Relaxed surfaces of Cd3Li3Sn (R-3m)

Miller indices refer to the conventional cell with roughly a = 4.8 Å, c = 40.9 Å. A slab's termination, or an adsorbate's site, needn't be the most stable one. Unless it was free, the lattice is the bulk crystal's, which may come from another functional.

A (0001) slab (6 Cd, 6 Li and 2 Sn atoms), relaxed in RPBE with the first 6 atoms held:
14
Lattice="4.8937 0 0 -2.4468 4.238 0 0 0 27.4894" pbc="T T F"
Li 2.447 1.413 11.231
Cd 0 2.825 12.168
Sn 0 0 13.212
Li 2.447 1.413 14.218
Li 0 2.825 15.235
Cd 0 0 16.192
Li 0 0 7.321
Sn 2.447 1.413 8.207
Cd 0 2.825 9.141
Li 0 0 10.167
Cd 2.447 1.413 17.155
Cd 0 2.825 18.654
Cd 0 0 19.472
Li 2.447 1.413 20.131

A (0001) slab (6 Cd, 6 Li and 2 Sn atoms), relaxed in RPBE with the first 7 atoms held:
14
Lattice="4.8937 0 0 -2.4468 4.238 0 0 0 27.4894" pbc="T T F"
Li 0 0 6.071
Sn 2.447 1.413 6.957
Cd 0 2.825 7.891
Li 0 0 8.917
Li 2.447 1.413 9.981
Cd 0 2.825 10.918
Sn 0 0 11.962
Li 2.447 1.413 12.972
Li 0 2.825 14.135
Cd 0 0 14.963
Cd 2.447 1.413 15.935
Cd 0 2.825 17.469
Cd 0 0 18.262
Li 2.447 1.413 18.918

A (0001) slab with O added as an adsorbate (18 Cd, 18 Li, 1 O and 6 Sn atoms), relaxed in RPBE with the first 21 atoms held:
43
Lattice="0 8.4761 0 -7.3405 4.238 0 0 0 27.4894" pbc="T T F"
Li -2.447 1.413 6.108
Li -4.894 5.651 6.108
Li 0 5.651 6.108
Cd 0 0 6.767
Cd -2.447 4.238 6.767
Cd -4.894 8.476 6.767
Cd -4.894 2.825 7.585
Cd 0 2.825 7.585
Cd -2.447 7.063 7.585
Cd -2.447 1.413 9.085
Cd -4.894 5.651 9.085
Cd 0 5.651 9.085
Cd 0 0 10.047
Cd -2.447 4.238 10.047
Cd -4.894 8.476 10.047
Li -4.894 2.825 11.004
Li 0 2.825 11.004
Li -2.447 7.063 11.004
Li -2.447 1.413 12.021
Li -4.894 5.651 12.021
Li 0 5.651 12.021
Sn -2.472 4.229 13.067
Sn -7.282 4.272 13.069
Sn -4.914 8.459 13.067
Cd -2.387 7.098 14.014
Cd -0.049 2.847 14.226
Cd -4.899 11.248 14.226
Li -4.836 5.684 14.684
Li -0.075 5.681 15.216
Li -2.458 9.809 15.216
Li -2.533 4.162 16.327
Li -5.003 8.439 16.327
Li -7.332 4.243 16.499
Cd -2.386 7.099 16.985
Cd -0.159 2.869 17.286
Cd -4.936 11.142 17.286
Sn -4.918 5.637 17.472
Sn -0.104 5.659 18.24
Sn -2.491 9.794 18.24
Li -2.959 5.03 19.441
Li -4.464 7.637 19.441
Li -6.23 4.879 19.733
O -4.644 5.795 19.653

A (0001) slab with O added as an adsorbate (18 Cd, 18 Li, 1 O and 6 Sn atoms), relaxed in RPBE with the first 21 atoms held:
43
Lattice="0 8.4761 0 -7.3405 4.238 0 0 0 27.4894" pbc="T T F"
Li -2.447 1.413 6.108
Li -4.894 5.651 6.108
Li 0 5.651 6.108
Cd 0 0 6.767
Cd -2.447 4.238 6.767
Cd -4.894 8.476 6.767
Cd -4.894 2.825 7.585
Cd 0 2.825 7.585
Cd -2.447 7.063 7.585
Cd -2.447 1.413 9.085
Cd -4.894 5.651 9.085
Cd 0 5.651 9.085
Cd 0 0 10.047
Cd -2.447 4.238 10.047
Cd -4.894 8.476 10.047
Li -4.894 2.825 11.004
Li 0 2.825 11.004
Li -2.447 7.063 11.004
Li -2.447 1.413 12.021
Li -4.894 5.651 12.021
Li 0 5.651 12.021
Sn -2.486 4.261 12.983
Sn -4.856 8.484 13.092
Sn -7.329 12.677 13.092
Cd -0.05 2.854 13.941
Cd -4.834 2.839 14.237
Cd -2.428 7.005 14.237
Li -5.034 5.732 14.956
Li -7.2 9.823 15.109
Li -2.32 9.8 15.109
Li -2.4 4.211 16.006
Li -4.694 8.425 16.449
Li -7.196 12.567 16.449
Cd -7.321 7.052 16.897
Cd -4.705 2.718 17.287
Cd -2.259 6.954 17.287
Sn -4.809 5.602 17.862
Sn -7.156 9.804 18.073
Sn -2.281 9.771 18.073
Li -2.204 4.098 18.85
Li -7.163 5.218 19.626
Li -5.654 7.832 19.626
O -5.575 6.044 19.73

A (0001) slab with OH added as an adsorbate (18 Cd, 1 H, 18 Li, 1 O and 6 Sn atoms), relaxed in RPBE with the first 21 atoms held:
44
Lattice="0 8.4761 0 -7.3405 4.238 0 0 0 27.4894" pbc="T T F"
Li -2.447 1.413 6.108
Li -4.894 5.651 6.108
Li 0 5.651 6.108
Cd 0 0 6.767
Cd -2.447 4.238 6.767
Cd -4.894 8.476 6.767
Cd -4.894 2.825 7.585
Cd 0 2.825 7.585
Cd -2.447 7.063 7.585
Cd -2.447 1.413 9.085
Cd -4.894 5.651 9.085
Cd 0 5.651 9.085
Cd 0 0 10.047
Cd -2.447 4.238 10.047
Cd -4.894 8.476 10.047
Li -4.894 2.825 11.004
Li 0 2.825 11.004
Li -2.447 7.063 11.004
Li -2.447 1.413 12.021
Li -4.894 5.651 12.021
Li 0 5.651 12.021
Sn -2.423 4.243 13.063
Sn -4.894 8.44 13.068
Sn -0.024 8.481 13.063
Cd -4.894 11.291 13.952
Cd 0.001 2.81 14.175
Cd -2.448 7.048 14.175
Li -4.894 5.558 15.032
Li -7.279 9.9 15.015
Li -2.508 9.9 15.015
Li -2.379 4.241 16.445
Li -4.894 8.369 16.442
Li -0.068 8.479 16.445
Cd -4.894 11.268 16.892
Cd -7.337 7.026 17.309
Cd -2.45 7.026 17.309
Sn -4.894 5.603 17.944
Sn -7.333 9.857 17.926
Sn -2.454 9.857 17.926
Li -3.512 3.575 19.614
Li -4.894 9.655 19.602
Li -6.276 12.051 19.614
O -4.894 11.246 20.632
H -4.894 11.241 21.598

A (0001) slab (18 Cd, 18 Li and 6 Sn atoms), relaxed in RPBE with the first 21 atoms held:
42
Lattice="0 8.4761 0 -7.3405 4.238 0 0 0 27.4894" pbc="T T F"
Li -2.447 1.413 6.108
Li -4.894 5.651 6.108
Li 0 5.651 6.108
Cd 0 0 6.767
Cd -2.447 4.238 6.767
Cd -4.894 8.476 6.767
Cd -4.894 2.825 7.585
Cd 0 2.825 7.585
Cd -2.447 7.063 7.585
Cd -2.447 1.413 9.085
Cd -4.894 5.651 9.085
Cd 0 5.651 9.085
Cd 0 0 10.047
Cd -2.447 4.238 10.047
Cd -4.894 8.476 10.047
Li -4.894 2.825 11.004
Li 0 2.825 11.004
Li -2.447 7.063 11.004
Li -2.447 1.413 12.021
Li -4.894 5.651 12.021
Li 0 5.651 12.021
Sn 0.001 -0.001 13.039
Sn -2.447 4.237 13.039
Sn -4.894 8.476 13.039
Cd 0 2.824 14.128
Cd -2.447 7.062 14.128
Cd -4.894 11.3 14.133
Li -4.894 5.65 15.074
Li -0.001 5.648 15.074
Li -2.446 9.886 15.074
Li -2.448 4.235 16.116
Li -4.894 8.476 16.116
Li -7.339 12.711 16.116
Cd 0 2.823 17.16
Cd -2.447 7.061 17.16
Cd -4.894 11.299 17.166
Sn -4.894 5.649 18.077
Sn -0.001 5.647 18.076
Sn -2.446 9.886 18.076
Li -2.45 4.233 18.942
Li -4.894 8.477 18.941
Li -7.337 12.709 18.942
